Relaxed structures: GaAs0.0625P0.9375/GaAs0.4375P0.5625 on GaAs0.375P0.625(001)

Each layer is strained to the substrate's lattice, and an alloy is one quasirandom cell.

Bulk GaAs0.0625P0.9375, strained in its (001) plane (GaAs0.0625P0.9375), relaxed in r2SCAN+rVV10:
{"group": "P-4m2", "cell": {"a": 7.801, "c": 10.778}, "sites": [["As", "1a", 0, 0, 0], ["Ga", "4j", 0, 0.25, 0.6249], ["Ga", "4j", 0, 0.2554, 0.1283], ["Ga", "4k", 0.2504, 0.5, 0.875], ["Ga", "4k", 0.2509, 0.5, 0.3761], ["P", "1b", 0.5, 0.5, 0], ["P", "1c", 0.5, 0.5, 0.5], ["P", "1d", 0, 0, 0.5], ["P", "2g", 0, 0.5, 0.5001], ["P", "2g", 0, 0.5, 0.9999], ["P", "8l", 0.2509, 0.2509, 0.7489]]}

A superlattice of the two layers (11 As, 48 Ga and 37 P atoms), relaxed in r2SCAN:
96
Lattice="7.8008 0 0 0 7.8008 0 0 0 32.7772" pbc="T T T"
Ga 3.942 7.798 0.616
Ga 7.757 7.763 0.644
Ga 3.913 3.904 0.673
Ga 7.789 3.936 0.701
P 1.957 3.907 2.024
P 5.844 3.907 2.042
As 1.956 7.795 2.016
P 5.842 7.794 2.019
Ga 5.849 1.948 3.372
Ga 1.95 1.991 3.401
Ga 1.959 5.811 3.414
Ga 5.841 5.853 3.384
P 3.906 1.955 4.732
P 7.794 1.955 4.73
P 3.906 5.846 4.748
P 7.795 5.846 4.732
Ga 0 0 6.073
Ga 3.899 0.003 6.079
Ga 3.907 3.897 6.085
Ga 7.793 3.9 6.08
P 1.949 0.001 7.423
P 5.851 0.001 7.423
P 1.949 3.899 7.423
P 5.852 3.899 7.422
Ga 1.949 1.949 8.771
Ga 5.851 1.957 8.763
Ga 5.851 5.843 8.762
Ga 1.95 5.852 8.769
P 3.906 1.956 10.111
P 7.795 1.955 10.109
P 3.905 5.845 10.11
P 7.795 5.845 10.11
Ga 3.942 0 11.441
Ga 7.759 0.001 11.439
Ga 0.001 3.899 11.466
Ga 3.899 3.9 11.469
As 1.949 0.002 12.828
P 5.852 0.002 12.827
P 1.948 3.898 12.823
P 5.852 3.899 12.805
Ga 1.951 1.994 14.219
Ga 5.85 1.966 14.169
Ga 1.943 5.806 14.209
Ga 5.858 5.835 14.159
P 3.915 1.968 15.538
P 7.786 1.969 15.538
P 3.915 5.832 15.516
P 7.787 5.833 15.538
Ga 3.94 7.788 16.839
Ga 7.761 0.001 16.856
Ga 3.911 3.913 16.896
Ga 7.791 3.9 16.911
As 1.957 7.794 18.246
P 5.843 7.793 18.227
P 1.957 3.909 18.251
P 5.844 3.907 18.25
Ga 5.815 1.947 19.566
Ga 1.994 1.992 19.625
Ga 5.848 5.853 19.597
Ga 1.951 5.81 19.658
P 3.926 1.955 20.975
As 7.783 1.954 20.994
P 3.922 5.846 20.973
P 7.777 5.845 20.976
Ga 3.952 3.903 22.324
Ga 3.944 7.798 22.318
Ga 7.748 3.953 22.377
Ga 7.757 7.746 22.371
As 1.966 3.917 23.74
P 5.834 3.916 23.739
As 1.966 7.784 23.741
P 5.834 7.785 23.739
Ga 5.846 1.957 25.064
Ga 5.803 5.843 25.112
Ga 1.95 1.949 25.152
Ga 2.005 5.852 25.201
As 3.924 1.957 26.549
As 7.773 1.958 26.549
P 3.929 5.845 26.548
As 7.779 5.845 26.547
Ga 3.955 7.75 27.926
Ga 7.793 3.904 28.005
Ga 3.912 3.952 27.956
Ga 7.744 7.799 27.976
P 1.968 3.919 29.326
P 5.835 3.916 29.327
As 1.966 7.786 29.328
P 5.832 7.784 29.35
Ga 2.01 1.996 30.693
Ga 5.795 1.964 30.654
Ga 1.952 5.809 30.749
Ga 5.847 5.835 30.709
As 7.789 1.968 32.05
P 3.917 1.969 32.074
P 3.914 5.833 32.075
P 7.786 5.831 32.073
